Relaxed structures from a DFT study of one added water molecule (whole or as two hydroxyls) in amorphous In-Ga-Zn oxide (In:Ga:Zn = 1:1:2)

They can include metastable forms and reference structures, such as a clean host or a free molecule. Learned potentials proposed many of the starting structures, and made any amorphous part.

A periodic cell (Ga18H2In18O91Zn36), relaxed in r2SCAN:
165
Lattice="12.7258 0 0 0 12.7258 0 0 0 12.7258" pbc="T T T"
O 4.379 4.052 0.145
Zn 10.757 7.215 0.103
O 7.265 11.782 0.099
In 3.482 2.187 0.207
Ga 0.661 8.763 0.162
Zn 6.337 10.137 0.153
O 12.423 0.946 0.42
O 10.009 12.145 0.413
O 9.869 2.363 0.476
Zn 0.71 5.504 0.545
O 7.535 7.769 0.651
O 2.343 8.425 0.691
O 12.372 10.241 0.754
O 12.561 7.269 0.89
Ga 8.298 3.126 1.079
In 0.948 12.061 1.058
O 7.015 1.8 1.233
O 12.258 4.232 1.372
O 2.539 5.447 1.448
O 2.16 1.179 1.457
Zn 3.599 9.693 1.51
Zn 8.524 11.538 1.597
Zn 10.75 0.834 1.717
O 9.502 9.701 1.72
Zn 0.387 2.443 1.793
Ga 4.181 4.626 2.018
O 5.614 5.802 1.955
Ga 8.797 8.03 2.037
O 5.704 9.704 1.971
O 10.234 6.824 2.078
Zn 2.421 7.201 2.227
Zn 10.69 4.888 2.441
O 2.388 10.964 2.39
O 4.338 2.739 2.539
O 8.892 4.05 2.575
In 11.193 10.578 2.621
Zn 3.101 0.05 2.815
Zn 11.98 7.455 2.783
In 5.808 7.7 2.821
O 4.953 12.631 2.796
Zn 5.972 1.502 2.872
O 12.694 12.068 2.942
O 11.612 1.947 3.039
O 3.767 8.234 3.099
O 10.019 12.22 3.14
Ga 5.802 11.078 3.234
O 7.516 11.644 3.287
O 7.776 7.802 3.507
O 1.375 2.857 3.586
O 0.98 6.805 3.61
O 12.015 9.068 3.795
O 3.389 4.765 3.924
Ga 3.19 2.893 3.977
Ga 7.991 3.737 4.126
Zn 0.176 0.991 4.241
O 7.114 2.107 4.247
In 0.984 4.79 4.226
In 1.129 10.816 4.204
O 11.554 4.809 4.274
O 2.048 0.074 4.54
Ga 8.897 11.694 4.472
Zn 10.915 2.898 4.551
O 5.288 10.38 4.805
O 6.996 4.989 4.959
O 5.603 7.314 5.006
Zn 4.373 5.804 5.22
Ga 1.328 7.688 5.236
In 4.051 8.755 5.173
O 9.198 3.064 5.409
In 7.686 6.936 5.424
O 2.015 9.405 5.423
O 9.37 10.2 5.436
O 3.324 2.321 5.704
O 12.331 10.924 5.657
Ga 7.962 1.718 5.936
O 11.972 1.793 5.879
Zn 10.983 5.726 5.932
O 2.903 6.989 5.896
O 9.762 7.195 5.898
In 11.193 9.12 5.879
O 8.745 0.045 5.997
Ga 2.931 0.521 6.092
O 12.513 7.34 6.208
O 1.172 4.609 6.344
Zn 5.537 11.051 6.586
O 4.625 12.707 6.589
Zn 6.364 4.137 6.657
Zn 10.548 1.009 6.9
O 6.546 2.235 6.981
O 4.626 4.963 6.98
Zn 12.546 3.22 7.141
O 4.386 9.468 7.194
In 2.912 3.656 7.324
O 10.96 4.355 7.332
Zn 0.193 11.726 7.286
O 1.799 0.115 7.438
In 9.078 10.897 7.413
Zn 0.786 6.199 7.503
O 7.46 7.434 7.522
O 7.892 4.813 7.677
O 6.995 10.423 7.726
Ga 5.369 1.132 7.818
O 9.109 1.924 7.911
Zn 9.397 7.522 7.851
Zn 6.055 8.681 7.893
O 11.032 12.149 7.85
O 10.345 9.264 7.96
Ga 9.367 3.778 8.083
In 2.534 9.355 8.06
Zn 3.718 6.361 8.239
O 0.764 10.262 8.427
O 3.995 2.141 8.498
O 1.175 2.803 8.455
O 2.043 7.358 8.481
In 6.734 5.935 9.044
O 6.234 0.156 9.124
O 5.156 7.38 9.112
O 3.003 4.772 9.178
Zn 8.055 0.962 9.259
In 2.234 1.077 9.285
O 0.062 5.706 9.251
H 11.823 5.916 9.274
O 10.384 6.892 9.384
O 8.819 11.799 9.378
Zn 6.955 11.062 9.639
Ga 10.681 12.093 9.646
H 4.634 12.59 9.725
O 9.238 4.017 9.941
Zn 11.012 8.785 9.927
O 3.716 12.296 9.945
O 6.007 4.233 10.049
Zn 4.281 3.501 10.061
O 2.939 9.527 10.104
O 0.6 0.158 10.198
In 1.224 4.073 10.206
Zn 1.206 7.17 10.243
In 0.923 10.678 10.44
O 10.681 0.934 10.567
Ga 9.539 5.731 10.551
O 11.421 10.704 10.555
Zn 7.558 3.42 10.836
O 7.827 6.538 10.771
O 6.65 9.542 10.846
In 4.599 8.619 10.874
O 2.745 2.532 10.958
O 0.28 8.644 11.058
O 7.668 1.466 11.197
Ga 12.359 1.262 11.314
O 12.498 3.083 11.289
O 1.608 5.719 11.54
Zn 8.105 8.376 11.499
O 10.002 8.658 11.736
Ga 3.734 11.752 11.721
Zn 9.386 0.849 11.985
O 10.548 5.515 12.031
O 4.828 6.917 12.012
O 1.969 11.46 12.101
Zn 3.384 5.706 12.284
O 4.702 0.541 12.385
O 4.458 10.22 12.386
Zn 10.612 10.44 12.393
Ga 6.547 0.698 12.538
Zn 11.106 3.731 12.46
O 7.699 4.309 12.572
In 6.529 5.961 12.716

A periodic cell (Ga18H2In18O91Zn36), relaxed in HSE06:
165
Lattice="12.7258 0 0 0 12.7258 0 0 0 12.7258" pbc="T T T"
In 6.539 5.973 0.019
Zn 10.752 7.207 0.1
O 7.267 11.801 0.121
In 3.463 2.16 0.167
O 4.346 4.011 0.166
Ga 0.667 8.77 0.166
Zn 6.326 10.17 0.173
O 12.433 0.944 0.411
O 10.014 12.139 0.41
O 9.858 2.365 0.472
Zn 0.714 5.512 0.554
O 7.555 7.753 0.652
O 2.336 8.43 0.714
O 12.377 10.246 0.752
O 12.558 7.278 0.878
Ga 8.292 3.125 1.082
In 0.954 12.07 1.055
O 7.003 1.811 1.231
O 2.164 1.193 1.448
O 12.247 4.233 1.354
O 2.545 5.45 1.445
Zn 3.595 9.694 1.526
Zn 8.538 11.53 1.606
Zn 10.762 0.828 1.712
O 9.507 9.688 1.731
Zn 0.379 2.456 1.799
O 5.587 5.81 1.95
Ga 4.171 4.61 2.022
Ga 8.795 8.026 2.05
O 5.711 9.695 1.988
O 10.229 6.821 2.072
Zn 2.425 7.197 2.237
Zn 10.687 4.885 2.442
O 2.384 10.99 2.374
O 4.338 2.752 2.589
O 8.89 4.038 2.579
In 11.199 10.573 2.608
Zn 3.114 0.06 2.8
Zn 11.971 7.46 2.771
In 5.798 7.692 2.841
O 4.964 12.624 2.826
Zn 5.96 1.514 2.873
O 12.691 12.066 2.929
O 11.613 1.943 3.04
O 3.776 8.228 3.101
O 10.024 12.201 3.134
Ga 5.813 11.071 3.248
O 7.526 11.625 3.3
O 7.763 7.778 3.506
O 1.366 2.882 3.595
O 0.964 6.799 3.602
O 11.982 9.066 3.789
O 3.359 4.783 3.932
Ga 3.174 2.918 3.998
Ga 7.995 3.729 4.131
Zn 0.184 1.016 4.246
O 7.116 2.107 4.245
In 0.982 4.804 4.249
In 1.133 10.855 4.191
O 11.558 4.809 4.275
O 2.049 0.094 4.534
Ga 8.908 11.693 4.471
Zn 10.921 2.899 4.559
O 5.295 10.361 4.809
O 7.015 4.984 4.967
O 5.589 7.309 5.014
Zn 4.324 5.826 5.243
Ga 1.305 7.727 5.198
In 4.039 8.756 5.167
O 2.024 9.418 5.325
O 9.195 3.047 5.405
In 7.678 6.925 5.421
O 9.384 10.212 5.445
O 3.303 2.33 5.714
O 12.356 10.901 5.661
Ga 7.953 1.712 5.926
O 11.967 1.802 5.888
Zn 10.978 5.726 5.931
O 2.858 7.019 5.891
O 9.753 7.191 5.884
In 11.192 9.128 5.867
O 8.747 0.047 5.99
Ga 2.925 0.53 6.091
O 12.519 7.366 6.204
O 1.174 4.62 6.352
Zn 5.524 11.044 6.584
O 4.611 12.703 6.588
Zn 6.349 4.134 6.655
Zn 10.535 1.004 6.898
O 6.537 2.223 6.966
O 4.602 4.956 6.981
Zn 12.539 3.238 7.147
O 4.382 9.452 7.185
In 2.898 3.652 7.331
O 10.939 4.355 7.332
Zn 0.205 11.705 7.292
O 1.791 0.135 7.431
In 9.075 10.892 7.407
Zn 0.838 6.245 7.488
O 7.465 7.417 7.509
O 7.869 4.797 7.691
O 6.997 10.414 7.72
Ga 5.362 1.127 7.809
Zn 9.403 7.523 7.83
O 11.038 12.146 7.846
O 9.101 1.922 7.917
Zn 6.063 8.665 7.872
O 10.34 9.27 7.945
Ga 9.351 3.772 8.083
In 2.59 9.344 8.134
Zn 3.748 6.336 8.298
O 0.835 10.272 8.443
O 3.988 2.133 8.486
O 1.173 2.808 8.457
O 2.087 7.363 8.523
O 6.223 0.151 9.113
In 6.753 5.931 9.059
O 5.188 7.378 9.124
O 2.996 4.753 9.182
O 0.081 5.713 9.227
H 11.846 5.918 9.245
Zn 8.044 0.952 9.261
In 2.225 1.078 9.273
O 10.39 6.894 9.369
O 8.821 11.793 9.36
Zn 6.957 11.055 9.624
Ga 10.679 12.09 9.633
H 4.629 12.605 9.726
O 9.226 4.026 9.936
Zn 10.993 8.787 9.915
O 3.714 12.32 9.948
Zn 4.284 3.483 10.036
O 6.005 4.233 10.039
O 3.019 9.563 10.139
O 0.606 0.162 10.2
In 1.22 4.065 10.201
Zn 1.196 7.149 10.261
In 0.913 10.692 10.446
Ga 9.551 5.735 10.534
O 11.425 10.702 10.535
O 10.681 0.913 10.572
O 7.842 6.538 10.765
O 2.736 2.521 10.94
Zn 7.552 3.433 10.851
In 4.642 8.608 10.9
O 6.657 9.55 10.865
O 0.318 8.662 11.06
O 7.656 1.467 11.2
Ga 12.356 1.258 11.308
O 12.491 3.074 11.265
O 1.61 5.694 11.539
Zn 8.11 8.369 11.508
O 10.009 8.662 11.728
Ga 3.725 11.722 11.701
Zn 9.381 0.85 11.989
O 10.544 5.515 12.017
O 4.842 6.888 11.995
O 1.96 11.461 12.095
Zn 3.39 5.683 12.294
O 4.695 0.524 12.381
Zn 11.106 3.73 12.444
O 4.459 10.218 12.404
Zn 10.629 10.442 12.383
Ga 6.537 0.705 12.545
O 7.675 4.313 12.591

A periodic cell (Ga18H2In18O91Zn36), relaxed in r2SCAN:
165
Lattice="12.7258 0 0 0 12.7258 0 0 0 12.7258" pbc="T T T"
In 6.598 5.953 0.035
Zn 6.25 10.154 0.016
O 7.22 11.779 0.021
Zn 10.806 7.234 0.117
In 3.517 2.185 0.159
O 4.377 4.057 0.255
Ga 0.684 8.833 0.268
O 9.932 2.415 0.442
O 10.002 12.19 0.404
O 12.481 0.99 0.476
Zn 0.767 5.556 0.59
O 7.62 7.76 0.567
O 2.341 8.42 0.826
O 12.371 10.318 0.791
Ga 8.325 3.115 1.042
O 12.586 7.315 0.972
In 1.006 12.091 1.133
O 7.021 1.794 1.157
O 12.289 4.265 1.341
O 2.255 1.17 1.447
Zn 3.588 9.695 1.523
Zn 8.495 11.551 1.514
O 2.542 5.488 1.616
O 9.542 9.724 1.631
Zn 10.758 0.882 1.718
Zn 0.446 2.487 1.801
O 5.594 9.72 1.848
O 5.636 5.854 1.974
Ga 8.805 8.062 1.998
Ga 4.224 4.647 2.117
O 10.254 6.864 2.091
Zn 10.701 4.914 2.365
Zn 2.392 7.247 2.419
O 2.43 10.981 2.43
O 8.935 4.039 2.53
In 11.171 10.652 2.641
O 4.44 2.78 2.657
O 5.007 12.656 2.74
Zn 3.152 0.075 2.871
Zn 6.039 1.53 2.873
Zn 12.035 7.476 2.869
In 5.744 7.742 2.87
O 11.683 1.954 3.024
O 0.003 12.065 3.006
O 9.991 12.296 3.13
O 3.76 8.276 3.241
Ga 5.776 11.061 3.166
O 7.527 11.494 3.19
O 7.734 7.886 3.448
O 1.486 2.872 3.518
O 12.001 9.139 3.779
O 1.023 6.883 3.89
O 3.485 4.828 4.017
Ga 3.271 2.942 4.068
Ga 8.076 3.72 4.105
In 1.075 4.81 4.112
Zn 0.245 0.99 4.246
O 7.261 2.068 4.22
O 11.611 4.832 4.158
In 1.155 10.733 4.232
Ga 8.846 11.708 4.426
Zn 10.973 2.91 4.503
O 2.087 0.044 4.568
O 5.295 10.387 4.767
O 7.062 5.001 4.863
O 5.583 7.375 5.067
In 7.684 6.951 5.347
In 4.02 8.817 5.32
O 9.294 3.106 5.416
Zn 4.398 5.862 5.38
O 9.432 10.248 5.388
O 1.977 9.286 5.454
Zn 10.976 5.875 5.629
Ga 1.351 7.524 5.707
O 12.39 10.928 5.714
O 12.114 1.923 5.836
O 3.342 2.324 5.767
O 9.747 7.303 5.787
In 11.209 9.166 5.841
Ga 8.068 1.716 5.989
O 8.531 12.671 5.973
Ga 2.961 0.532 6.11
O 1.369 4.638 6.164
O 2.998 7.057 6.434
O 12.384 7.378 6.413
Zn 6.457 4.062 6.541
Zn 5.718 11.124 6.492
O 4.637 12.68 6.618
O 6.564 2.183 6.945
Zn 0.016 3.49 6.898
O 4.81 4.897 6.98
Zn 10.88 1.225 7.124
O 11.06 4.665 7.231
In 3.011 3.815 7.326
O 4.466 9.665 7.275
O 7.482 7.438 7.417
In 9.13 11.032 7.353
Zn 0.22 11.66 7.357
O 1.875 0.012 7.478
O 7.98 4.809 7.557
O 7.091 10.439 7.69
O 9.12 1.966 7.795
Zn 9.336 7.689 7.752
Ga 5.385 1.107 7.851
Zn 6.138 8.723 7.863
O 11.079 12.206 7.885
Ga 9.488 3.841 7.957
O 10.347 9.364 7.961
Zn 11.963 6.264 8.111
O 1.285 2.909 8.445
Zn 3.494 6.707 8.367
In 2.891 10.222 8.419
O 4.032 2.157 8.505
O 0.878 10.303 8.615
O 11.546 2.398 8.68
H 12.531 2.453 8.834
In 6.752 5.859 8.905
O 5.297 7.349 9.001
O 6.306 0.173 9.116
Zn 8.039 1.038 9.172
O 3.212 4.932 9.188
O 0.72 6.054 9.159
O 10.453 6.965 9.209
In 2.335 1.096 9.285
O 8.834 11.892 9.358
H 11.099 2.067 9.507
O 2.943 8.392 9.625
Zn 6.963 11.111 9.601
Ga 10.639 12.183 9.671
O 9.374 4.055 9.831
O 3.355 11.84 9.756
Zn 10.968 8.893 9.877
Zn 4.381 3.536 10.011
O 6.129 4.194 10.013
O 0.635 0.308 10.248
In 1.365 4.292 10.154
Ga 9.637 5.786 10.431
Zn 1.365 7.382 10.36
O 10.751 1.019 10.635
O 7.924 6.543 10.607
O 11.332 10.79 10.599
In 0.73 10.894 10.589
Zn 7.709 3.473 10.782
In 4.741 8.45 10.753
O 6.716 9.529 10.767
O 2.827 2.591 10.923
O 7.726 1.51 11.155
O 0.37 8.825 11.167
O 12.621 3.196 11.265
Ga 12.457 1.386 11.411
Zn 8.149 8.339 11.42
O 1.695 5.81 11.648
Ga 3.729 11.732 11.551
O 10.057 8.64 11.67
O 10.631 5.59 11.926
Zn 9.386 0.89 11.996
O 4.911 6.862 12.023
O 4.399 10.108 12.088
O 4.694 0.521 12.185
O 1.996 11.434 12.165
Ga 6.544 0.712 12.425
Zn 11.17 3.813 12.41
Zn 3.435 5.727 12.409
O 7.787 4.335 12.539
Zn 10.569 10.409 12.461

A periodic cell (Ga18H2In18O91Zn36), relaxed in HSE06:
165
Lattice="12.7258 0 0 0 12.7258 0 0 0 12.7258" pbc="T T T"
Zn 6.219 10.181 0.016
O 7.21 11.787 0.046
In 3.499 2.163 0.12
In 6.604 5.961 0.086
Zn 10.814 7.235 0.106
O 4.358 4.014 0.282
Ga 0.701 8.847 0.279
O 9.925 2.425 0.434
O 10 12.19 0.39
O 12.494 0.991 0.475
Zn 0.781 5.571 0.595
O 7.638 7.744 0.574
O 12.38 10.328 0.793
O 2.34 8.432 0.866
Ga 8.323 3.116 1.043
O 12.59 7.329 0.964
In 1.016 12.102 1.138
O 7.021 1.798 1.159
O 12.282 4.279 1.328
O 2.27 1.175 1.439
Zn 8.506 11.54 1.518
O 2.558 5.495 1.601
Zn 3.581 9.684 1.592
O 9.551 9.716 1.634
Zn 10.765 0.876 1.706
Zn 0.427 2.506 1.805
O 5.587 9.721 1.86
O 5.609 5.863 1.982
Ga 8.809 8.062 2.006
Ga 4.213 4.632 2.125
O 10.256 6.87 2.082
Zn 10.695 4.921 2.364
Zn 2.399 7.232 2.437
O 2.421 10.999 2.441
O 8.929 4.035 2.532
In 11.182 10.647 2.626
O 4.45 2.798 2.716
O 5.016 12.652 2.775
Zn 3.161 0.084 2.87
Zn 6.031 1.541 2.878
Zn 12.035 7.487 2.859
In 5.742 7.74 2.889
O 11.676 1.949 3.023
O 0.003 12.06 3.001
O 9.995 12.274 3.11
Ga 5.789 11.06 3.181
O 7.539 11.475 3.204
O 3.771 8.266 3.253
O 7.727 7.868 3.443
O 1.477 2.896 3.515
O 11.978 9.143 3.776
O 1.012 6.871 3.89
O 3.447 4.848 4.016
Ga 3.252 2.967 4.086
Ga 8.074 3.718 4.107
In 1.054 4.81 4.144
Zn 0.241 0.998 4.245
O 7.269 2.069 4.219
O 11.603 4.833 4.158
In 1.155 10.759 4.236
Ga 8.863 11.712 4.423
Zn 10.97 2.911 4.504
O 2.083 0.055 4.57
O 5.298 10.374 4.771
O 7.073 5.001 4.869
O 5.579 7.377 5.072
In 7.678 6.943 5.342
In 4.019 8.82 5.322
O 9.288 3.106 5.414
Zn 4.371 5.874 5.378
O 1.985 9.284 5.396
O 9.447 10.263 5.393
Zn 10.965 5.866 5.638
Ga 1.344 7.547 5.687
O 12.415 10.901 5.728
O 12.097 1.923 5.835
O 3.315 2.331 5.771
O 9.74 7.299 5.765
In 11.208 9.173 5.83
Ga 8.065 1.72 5.982
O 8.574 12.689 5.963
Ga 2.946 0.544 6.115
O 1.351 4.625 6.178
O 2.982 7.078 6.428
O 12.384 7.394 6.405
Zn 5.692 11.124 6.497
Zn 6.439 4.066 6.551
O 4.618 12.685 6.617
O 6.558 2.177 6.93
Zn 0.001 3.474 6.915
O 4.771 4.878 6.953
Zn 10.862 1.219 7.122
O 11.049 4.667 7.241
In 2.988 3.805 7.326
O 4.457 9.655 7.279
In 9.127 11.037 7.343
O 7.487 7.431 7.398
Zn 0.236 11.65 7.369
O 1.843 0.069 7.474
O 7.965 4.807 7.565
Zn 9.342 7.687 7.722
O 7.093 10.441 7.675
Ga 5.379 1.108 7.84
O 9.112 1.976 7.798
Zn 6.147 8.715 7.84
O 10.331 9.372 7.943
O 11.085 12.203 7.881
Ga 9.473 3.845 7.96
Zn 11.976 6.274 8.104
Zn 3.522 6.693 8.354
O 4.022 2.146 8.495
O 1.276 2.914 8.459
In 2.924 10.182 8.479
O 0.923 10.312 8.632
O 11.549 2.382 8.683
H 12.529 2.444 8.838
In 6.779 5.867 8.924
O 5.322 7.343 8.997
O 6.305 0.168 9.094
Zn 8.033 1.032 9.174
O 3.196 4.925 9.17
O 0.692 6.05 9.197
O 10.453 6.973 9.19
In 2.326 1.098 9.278
O 8.843 11.89 9.343
H 11.105 2.05 9.505
O 2.98 8.361 9.638
Zn 6.973 11.103 9.583
Ga 10.646 12.178 9.659
O 9.364 4.068 9.827
O 3.353 11.835 9.754
Zn 10.929 8.906 9.854
Zn 4.381 3.538 9.971
O 6.133 4.191 9.981
In 1.361 4.293 10.153
O 0.651 0.304 10.263
Ga 9.651 5.795 10.413
Zn 1.382 7.373 10.38
O 10.761 1.004 10.631
O 7.947 6.55 10.591
O 11.345 10.786 10.58
In 0.735 10.899 10.596
Zn 7.698 3.49 10.796
In 4.774 8.423 10.759
O 6.722 9.525 10.77
O 2.831 2.582 10.906
O 7.718 1.513 11.158
O 0.425 8.845 11.185
O 12.629 3.186 11.259
Ga 12.461 1.381 11.411
Zn 8.151 8.332 11.429
Ga 3.725 11.723 11.547
O 1.716 5.788 11.649
O 10.062 8.649 11.661
O 10.626 5.594 11.914
Zn 9.392 0.902 11.988
O 4.938 6.825 12.003
O 4.4 10.096 12.048
O 4.696 0.511 12.182
O 1.996 11.447 12.169
Ga 6.545 0.716 12.435
Zn 11.179 3.82 12.395
Zn 3.454 5.702 12.418
Zn 10.587 10.416 12.45
O 7.758 4.338 12.558
